Relaxed structures: P63/mmc CrSb(10-10) on P63/mmc MoS2(0001)

3 cells of CrSb(10-10) on 8 of MoS2(0001), with [0001] along [1-100]; the film is strained by +1.7% and +0.0% in the plane and −0.9% along its normal. The learned potential PET-MAD placed the film on the substrate, for up to three pairs of terminations. DFT then relaxed up to 6 Å on each side of the interface, with the rest of the substrate held and the rest of the film rigid, and the same atoms of each slab alone.

The interface (24 Cr, 32 Mo, 64 S and 24 Sb atoms), relaxed in r2SCAN+rVV10:
144
Lattice="0 5.4989 0 -12.6991 0 0 0 0 51.2" pbc="T T F"
S -11.113 0.918 6.821
S -7.938 0.918 6.821
S -4.763 0.918 6.821
S -1.589 0.918 6.821
S -9.525 3.667 6.821
S -6.351 3.667 6.821
S -3.176 3.667 6.821
S -0.001 3.667 6.821
Mo -9.527 1.833 8.376
Mo -6.352 1.833 8.376
Mo -3.177 1.833 8.376
Mo -0.002 1.833 8.376
Mo -11.114 4.583 8.376
Mo -7.939 4.583 8.376
Mo -4.764 4.583 8.376
Mo -1.59 4.583 8.376
S -11.114 0.918 9.932
S -7.939 0.918 9.932
S -4.764 0.918 9.932
S -1.589 0.918 9.932
S -9.526 3.668 9.932
S -6.352 3.668 9.932
S -3.177 3.668 9.932
S -0.002 3.668 9.932
S -9.524 1.833 12.982
S -6.349 1.833 12.982
S -3.175 1.833 12.982
S 0 1.833 12.982
S -11.112 4.582 12.982
S -7.937 4.582 12.982
S -4.762 4.582 12.982
S -1.587 4.582 12.982
Mo -11.112 0.916 14.538
Mo -7.937 0.916 14.538
Mo -4.762 0.916 14.538
Mo -1.587 0.916 14.538
Mo -9.524 3.666 14.538
Mo -6.349 3.666 14.538
Mo -3.175 3.666 14.538
Mo 0 3.666 14.538
S -9.524 1.833 16.093
S -6.349 1.833 16.093
S -3.175 1.833 16.093
S 0 1.833 16.093
S -11.112 4.582 16.093
S -7.937 4.582 16.093
S -4.762 4.582 16.093
S -1.587 4.582 16.093
S -11.112 0.916 19.183
S -7.937 0.916 19.183
S -4.762 0.916 19.183
S -1.587 0.916 19.183
S -9.524 3.666 19.183
S -6.349 3.666 19.183
S -3.175 3.666 19.183
S 0 3.666 19.183
Mo -9.524 1.833 20.739
Mo -6.349 1.833 20.739
Mo -3.175 1.833 20.739
Mo 0 1.833 20.739
Mo -11.112 4.582 20.739
Mo -7.937 4.582 20.739
Mo -4.762 4.582 20.739
Mo -1.587 4.582 20.739
S -11.112 0.916 22.294
S -7.937 0.916 22.294
S -4.762 0.916 22.294
S -1.587 0.916 22.294
S -9.524 3.666 22.294
S -6.349 3.666 22.294
S -3.175 3.666 22.294
S 0 3.666 22.294
S -9.52 1.829 25.375
S -6.341 1.832 25.385
S -3.176 1.833 25.388
S -0.004 1.829 25.377
S -11.111 4.584 25.371
S -7.929 4.585 25.376
S -4.758 4.588 25.387
S -1.592 4.586 25.379
Mo -11.111 0.918 26.935
Mo -7.933 0.917 26.94
Mo -1.588 0.917 26.944
Mo -9.522 3.663 26.923
Mo -6.347 3.668 26.937
Mo -3.173 3.669 26.942
Mo 0 3.663 26.925
Mo -4.76 0.919 26.951
S -9.522 1.832 28.5
S -6.349 1.838 28.507
S -3.171 1.839 28.509
S 0.001 1.834 28.502
S -11.112 4.581 28.467
S -7.936 4.581 28.481
S -4.762 4.581 28.503
S -1.581 4.58 28.489
Sb -11.26 5.28 31.502
Sb -7.022 5.288 31.496
Sb -2.797 5.291 31.491
Cr -9.14 1.147 32.554
Cr -0.681 1.148 32.561
Cr -4.908 1.154 32.58
Cr -9.146 3.919 32.577
Cr -4.912 3.926 32.574
Cr -0.672 3.921 32.575
Sb -11.259 2.523 33.668
Sb -7.03 2.532 33.662
Sb -2.791 2.536 33.659
Sb -9.144 5.303 34.981
Sb -4.91 5.288 34.983
Sb -0.675 5.299 34.981
Cr -11.259 1.176 36.127
Cr -7.027 1.176 36.122
Cr -2.793 1.177 36.119
Cr -11.259 3.901 36.115
Cr -7.029 3.902 36.117
Cr -2.791 3.903 36.117
Sb -9.143 2.54 37.309
Sb -4.91 2.54 37.309
Sb -0.677 2.54 37.309
Sb -11.259 5.29 38.499
Sb -7.026 5.29 38.499
Sb -2.793 5.29 38.499
Cr -9.143 1.165 39.689
Cr -4.91 1.165 39.689
Cr -0.677 1.165 39.689
Cr -9.143 3.915 39.689
Cr -4.91 3.915 39.689
Cr -0.677 3.915 39.689
Sb -11.259 2.54 40.879
Sb -7.026 2.54 40.879
Sb -2.793 2.54 40.879
Sb -9.143 5.29 42.069
Sb -4.91 5.29 42.069
Sb -0.677 5.29 42.069
Cr -11.259 1.165 43.259
Cr -7.026 1.165 43.259
Cr -2.793 1.165 43.259
Cr -11.259 3.915 43.259
Cr -7.026 3.915 43.259
Cr -2.793 3.915 43.259
Sb -9.143 2.54 44.449
Sb -4.91 2.54 44.449
Sb -0.677 2.54 44.449

The strained slab of P63/mmc CrSb(10-10) alone (24 Cr and 24 Sb atoms), relaxed in r2SCAN+rVV10:
48
Lattice="0 5.4989 0 -12.6991 0 0 0 0 26.88" pbc="T T F"
Sb -11.258 5.292 6.999
Sb -7.025 5.292 6.999
Sb -2.792 5.292 6.999
Cr -9.142 1.145 8.115
Cr -4.909 1.145 8.115
Cr -0.676 1.145 8.115
Cr -9.142 3.94 8.116
Cr -4.909 3.94 8.116
Cr -0.675 3.94 8.116
Sb -11.258 2.543 9.195
Sb -7.025 2.543 9.195
Sb -2.792 2.543 9.195
Sb -9.142 5.292 10.525
Sb -4.909 5.292 10.525
Sb -0.676 5.292 10.525
Cr -11.258 1.181 11.657
Cr -7.025 1.181 11.657
Cr -2.792 1.181 11.657
Cr -11.258 3.905 11.657
Cr -7.025 3.905 11.657
Cr -2.792 3.905 11.657
Sb -9.142 2.543 12.845
Sb -4.909 2.543 12.845
Sb -0.676 2.543 12.845
Sb -11.258 5.292 14.035
Sb -7.025 5.292 14.035
Sb -2.792 5.292 14.035
Cr -9.142 1.168 15.225
Cr -4.909 1.168 15.225
Cr -0.676 1.168 15.225
Cr -9.142 3.917 15.225
Cr -4.909 3.917 15.225
Cr -0.676 3.917 15.225
Sb -11.258 2.543 16.415
Sb -7.025 2.543 16.415
Sb -2.792 2.543 16.415
Sb -9.142 5.292 17.605
Sb -4.909 5.292 17.605
Sb -0.676 5.292 17.605
Cr -11.258 1.168 18.795
Cr -7.025 1.168 18.795
Cr -2.792 1.168 18.795
Cr -11.258 3.917 18.795
Cr -7.025 3.917 18.795
Cr -2.792 3.917 18.795
Sb -9.142 2.543 19.985
Sb -4.909 2.543 19.985
Sb -0.676 2.543 19.985
